Relaxed structures from a DFT study of the Σ99 (771)[1-10] symmetric tilt grain boundary in fcc Ir

They can include metastable forms and reference structures, such as a clean host or a free molecule. Learned potentials proposed many of the starting structures, and made any amorphous part.

One form of the boundary (Ir62), relaxed in r2SCAN:
62
Lattice="2.7188 0 0 -1.3594 13.5259 0 0 0 24.4557" pbc="T T T"
Ir -0.68 6.763 0.417
Ir 2.039 2.949 0.864
Ir 0.68 12.631 1.161
Ir 0.68 8.804 1.565
Ir 0.68 4.971 2.009
Ir 0.68 1.172 2.372
Ir -0.68 10.864 2.645
Ir -0.68 7.022 3.123
Ir 2.039 3.187 3.57
Ir 0.68 12.949 3.843
Ir 0.68 9.083 4.231
Ir 0.68 5.227 4.677
Ir 0.68 1.477 5.16
Ir -0.68 11.151 5.258
Ir 2.039 3.448 6.531
Ir 2.039 6.37 6.531
Ir -0.68 8.769 6.531
Ir 0.68 13.087 6.531
Ir -0.68 11.151 7.805
Ir 0.68 1.477 7.903
Ir 0.68 5.227 8.386
Ir 0.68 9.083 8.832
Ir 0.68 12.949 9.219
Ir 2.039 3.187 9.492
Ir -0.68 7.022 9.94
Ir -0.68 10.864 10.417
Ir 0.68 1.172 10.691
Ir 0.68 4.971 11.054
Ir 0.68 8.804 11.498
Ir 0.68 12.631 11.902
Ir 2.039 2.949 12.199
Ir -0.68 6.763 12.645
Ir -0.68 10.577 13.092
Ir 0.68 0.895 13.389
Ir 0.68 4.722 13.793
Ir 0.68 8.555 14.237
Ir 0.68 12.354 14.6
Ir 2.039 2.662 14.873
Ir 2.039 6.504 15.35
Ir -0.68 10.339 15.798
Ir 0.68 0.577 16.071
Ir 0.68 4.443 16.459
Ir 0.68 8.299 16.904
Ir 0.68 12.049 17.388
Ir 2.039 2.375 17.486
Ir 0.68 0.439 18.759
Ir 2.039 4.757 18.759
Ir -0.68 7.156 18.759
Ir -0.68 10.078 18.759
Ir 2.039 2.375 20.033
Ir 0.68 12.049 20.131
Ir 0.68 8.299 20.614
Ir 0.68 4.443 21.06
Ir 0.68 0.577 21.447
Ir -0.68 10.339 21.72
Ir 2.039 6.504 22.168
Ir 2.039 2.662 22.645
Ir 0.68 12.354 22.918
Ir 0.68 8.555 23.282
Ir 0.68 4.722 23.726
Ir 0.68 0.895 24.13
Ir -0.68 10.577 24.427

One form of the boundary (Ir60), relaxed in r2SCAN:
60
Lattice="2.7188 0 0 -1.3594 13.5259 0 0 0 23.5788" pbc="T T T"
Ir 1.359 9.114 0.344
Ir 1.359 5.285 0.833
Ir 1.359 1.523 1.124
Ir 0 11.193 1.383
Ir 0 7.31 1.999
Ir 0 3.525 2.363
Ir 1.359 13.249 2.564
Ir 1.359 9.445 2.934
Ir 1.359 5.587 3.639
Ir 1.359 1.676 3.837
Ir 0 11.455 3.993
Ir 1.359 8.065 4.989
Ir 0 3.608 5.091
Ir 1.359 13.372 5.305
Ir 0 6.083 6.037
Ir 1.359 10.641 6.059
Ir 1.359 1.685 6.712
Ir 0 8.657 7.184
Ir 1.359 4.152 7.337
Ir 0 12.544 7.507
Ir 1.359 6.67 8.367
Ir 1.359 10.495 8.704
Ir 0 0.853 8.945
Ir 0 4.657 9.514
Ir 0 8.488 9.896
Ir 0 12.296 10.187
Ir 1.359 2.593 10.506
Ir 1.359 6.47 11.074
Ir 1.359 10.257 11.401
Ir 0 0.536 11.666
Ir 0 4.412 12.134
Ir 0 8.241 12.622
Ir 0 12.003 12.914
Ir 1.359 2.333 13.173
Ir 1.359 6.216 13.788
Ir 1.359 10.001 14.152
Ir 0 0.277 14.354
Ir 0 4.08 14.724
Ir 0 7.939 15.428
Ir 0 11.85 15.627
Ir 1.359 2.071 15.782
Ir 0 5.461 16.779
Ir 1.359 9.918 16.88
Ir 0 0.154 17.094
Ir 0 2.885 17.849
Ir 1.359 7.443 17.826
Ir 0 11.841 18.501
Ir 1.359 4.869 18.973
Ir 0 9.374 19.126
Ir 1.359 0.982 19.296
Ir 0 6.856 20.157
Ir 0 3.031 20.493
Ir 1.359 12.673 20.734
Ir 1.359 8.868 21.303
Ir 1.359 5.038 21.685
Ir 1.359 1.23 21.977
Ir 0 10.933 22.296
Ir 0 7.056 22.863
Ir 0 3.269 23.19
Ir 1.359 12.99 23.455

One form of the boundary (Ir62), relaxed in r2SCAN:
62
Lattice="2.7188 0 0 -1.3594 13.5259 0 0 0 24.4084" pbc="T T T"
Ir 1.359 11.089 0.087
Ir 1.359 7.204 0.5
Ir 1.359 3.394 0.954
Ir 0 13.148 1.266
Ir 0 9.281 1.585
Ir 0 5.407 2.138
Ir 0 1.639 2.483
Ir 1.359 11.339 2.748
Ir 1.359 7.541 3.099
Ir 1.359 3.692 3.774
Ir 0 13.308 3.966
Ir 0 9.56 4.194
Ir 0 1.703 5.22
Ir 1.359 6.172 5.152
Ir 1.359 11.506 5.499
Ir 0 4.172 6.168
Ir 1.359 8.765 6.257
Ir 0 13.302 6.936
Ir 0 6.775 7.337
Ir 1.359 2.242 7.466
Ir 0 10.651 7.711
Ir 1.359 4.756 8.472
Ir 1.359 8.598 8.911
Ir 1.359 12.473 9.173
Ir 0 2.704 9.659
Ir 0 6.57 10.034
Ir 0 10.4 10.404
Ir 1.359 0.659 10.752
Ir 1.359 4.522 11.153
Ir 1.359 8.37 11.603
Ir 1.359 12.149 11.919
Ir 0 2.437 12.291
Ir 0 6.321 12.704
Ir 0 10.132 13.158
Ir 1.359 0.378 13.471
Ir 1.359 4.245 13.789
Ir 1.359 8.119 14.342
Ir 1.359 11.887 14.687
Ir 0 2.187 14.952
Ir 0 5.985 15.303
Ir 0 9.834 15.978
Ir 1.359 0.218 16.17
Ir 1.359 3.966 16.398
Ir 0 7.354 17.357
Ir 1.359 11.823 17.424
Ir 0 2.02 17.703
Ir 1.359 9.354 18.372
Ir 0 4.761 18.461
Ir 1.359 0.223 19.14
Ir 1.359 6.751 19.541
Ir 0 11.284 19.671
Ir 1.359 2.875 19.915
Ir 0 8.77 20.676
Ir 0 4.928 21.115
Ir 0 1.053 21.377
Ir 1.359 10.822 21.863
Ir 1.359 6.956 22.238
Ir 1.359 3.126 22.608
Ir 0 12.867 22.957
Ir 0 9.004 23.357
Ir 0 5.156 23.807
Ir 0 1.377 24.124

One form of the boundary (Ir62), relaxed in r2SCAN:
62
Lattice="2.7188 0 0 -1.3594 13.5259 0 0 0 24.4912" pbc="T T T"
Ir 1.359 7.94 0.077
Ir 1.359 4.104 0.353
Ir 1.359 0.243 0.816
Ir 0 9.971 1.284
Ir 0 6.195 1.556
Ir 0 2.305 1.932
Ir 1.359 11.961 2.404
Ir 1.359 8.256 2.872
Ir 1.359 4.406 2.958
Ir 1.359 2.119 4.244
Ir 0 6.346 4.244
Ir 0 10.272 4.244
Ir 1.359 13.52 4.244
Ir 1.359 4.406 5.531
Ir 1.359 8.256 5.617
Ir 1.359 11.961 6.085
Ir 0 2.305 6.557
Ir 0 6.195 6.933
Ir 0 9.971 7.205
Ir 1.359 0.243 7.673
Ir 1.359 4.104 8.136
Ir 1.359 7.94 8.411
Ir 1.359 11.732 8.788
Ir 0 2.043 9.214
Ir 0 5.871 9.622
Ir 0 9.708 9.923
Ir 1.359 0 10.367
Ir 1.359 3.818 10.812
Ir 1.359 7.655 11.113
Ir 1.359 11.483 11.52
Ir 0 1.794 11.947
Ir 0 5.585 12.323
Ir 0 9.421 12.599
Ir 0 13.283 13.061
Ir 1.359 3.554 13.53
Ir 1.359 7.331 13.801
Ir 1.359 11.221 14.177
Ir 0 1.565 14.65
Ir 0 5.27 15.117
Ir 0 9.12 15.203
Ir 0 0.006 16.49
Ir 1.359 3.254 16.49
Ir 1.359 7.18 16.49
Ir 0 11.407 16.49
Ir 0 9.12 17.777
Ir 0 5.27 17.863
Ir 0 1.565 18.33
Ir 1.359 11.221 18.803
Ir 1.359 7.331 19.179
Ir 1.359 3.554 19.45
Ir 0 13.283 19.919
Ir 0 9.421 20.381
Ir 0 5.585 20.657
Ir 0 1.794 21.033
Ir 1.359 11.483 21.46
Ir 1.359 7.655 21.867
Ir 1.359 3.818 22.169
Ir 1.359 0 22.613
Ir 0 9.708 23.057
Ir 0 5.871 23.358
Ir 0 2.043 23.766
Ir 1.359 11.732 24.192

The cleaved cell (Ir62), relaxed in r2SCAN:
62
Lattice="2.7188 0 0 -1.3594 13.5259 0 0 0 37.4557" pbc="T T F"
Ir -0.677 11.072 6.602
Ir 0.682 5.243 7.34
Ir 0.682 9.086 7.649
Ir 0.682 12.831 8.006
Ir 2.041 3.249 8.371
Ir -0.677 7.059 8.711
Ir -0.677 10.829 9.205
Ir 0.682 1.153 9.386
Ir 0.682 4.976 9.924
Ir 0.682 8.786 10.326
Ir 0.682 12.614 10.688
Ir 2.041 2.901 11.015
Ir -0.677 6.741 11.461
Ir -0.677 10.573 11.857
Ir 0.682 0.883 12.153
Ir 0.682 4.711 12.586
Ir 0.682 8.56 13.032
Ir 0.682 12.344 13.376
Ir 2.041 2.649 13.668
Ir 2.041 6.497 14.157
Ir -0.677 10.333 14.596
Ir 0.682 0.569 14.851
Ir 0.682 4.425 15.26
Ir 0.682 8.301 15.706
Ir 0.682 12.05 16.167
Ir 2.041 2.361 16.277
Ir 0.682 0.433 17.549
Ir 2.041 4.766 17.543
Ir -0.677 7.169 17.573
Ir -0.677 10.084 17.558
Ir 2.041 2.383 18.82
Ir 0.682 12.05 18.929
Ir 0.682 8.332 19.419
Ir 0.682 4.459 19.842
Ir 0.682 0.578 20.229
Ir -0.677 10.364 20.55
Ir 2.041 6.529 20.947
Ir 2.041 2.669 21.428
Ir 0.682 12.375 21.737
Ir 0.682 8.584 22.089
Ir 0.682 4.737 22.509
Ir 0.682 0.906 22.913
Ir -0.677 10.598 23.276
Ir -0.677 6.792 23.643
Ir 2.041 2.968 24.097
Ir 0.682 12.646 24.432
Ir 0.682 8.822 24.838
Ir 0.682 5.021 25.234
Ir 0.682 1.176 25.61
Ir -0.677 10.874 25.979
Ir -0.677 7.057 26.343
Ir 2.041 3.215 26.764
Ir 0.682 12.919 27.104
Ir 0.682 9.117 27.522
Ir 0.682 5.258 27.915
Ir 0.682 1.439 28.252
Ir -0.677 11.223 28.724
Ir 2.041 3.463 29.505
Ir -0.677 8.575 29.628
Ir 0.682 13.219 29.787
Ir 2.041 6.229 29.855
Ir 0.682 1.69 30.854

The cleaved cell (Ir62), relaxed in r2SCAN:
62
Lattice="2.7188 0 0 -1.3594 13.5259 0 0 0 37.4557" pbc="T T F"
Ir 2.041 3.488 6.719
Ir -0.677 11.101 7.491
Ir 0.682 1.483 7.754
Ir 0.682 5.246 8.139
Ir 0.682 9.127 8.553
Ir 0.682 12.959 8.797
Ir 2.041 3.238 9.301
Ir -0.677 7.058 9.59
Ir -0.677 10.861 10.082
Ir 0.682 1.165 10.415
Ir 0.682 5.006 10.825
Ir 0.682 8.799 11.227
Ir 0.682 12.633 11.565
Ir 2.041 2.958 11.931
Ir -0.677 6.79 12.355
Ir -0.677 10.596 12.738
Ir 0.682 0.915 13.084
Ir 0.682 4.737 13.51
Ir 0.682 8.588 13.936
Ir 0.682 12.371 14.27
Ir 2.041 2.66 14.605
Ir 2.041 6.529 15.069
Ir -0.677 10.361 15.487
Ir 0.682 0.58 15.777
Ir 0.682 4.448 16.17
Ir 0.682 8.335 16.61
Ir 0.682 12.062 17.079
Ir 2.041 2.381 17.205
Ir 0.682 0.437 18.469
Ir 2.041 4.77 18.472
Ir -0.677 7.171 18.459
Ir -0.677 10.079 18.451
Ir 2.041 2.379 19.742
Ir 0.682 12.047 19.829
Ir 0.682 8.321 20.316
Ir 0.682 4.447 20.764
Ir 0.682 0.574 21.149
Ir -0.677 10.355 21.453
Ir 2.041 6.521 21.853
Ir 2.041 2.661 22.355
Ir 0.682 12.365 22.632
Ir 0.682 8.568 22.991
Ir 0.682 4.721 23.421
Ir 0.682 0.892 23.836
Ir -0.677 10.589 24.172
Ir -0.677 6.768 24.543
Ir 2.041 2.958 25.029
Ir 0.682 12.643 25.343
Ir 0.682 8.789 25.733
Ir 0.682 4.99 26.154
Ir 0.682 1.184 26.51
Ir -0.677 10.878 26.848
Ir -0.677 7.032 27.235
Ir 2.041 3.194 27.777
Ir 0.682 12.89 27.99
Ir 0.682 9.118 28.374
Ir 0.682 5.283 28.813
Ir 0.682 1.36 29.189
Ir -0.677 11.137 29.639
Ir -0.677 8.561 30.469
Ir 0.682 13.141 30.598
Ir 2.041 6.222 30.736
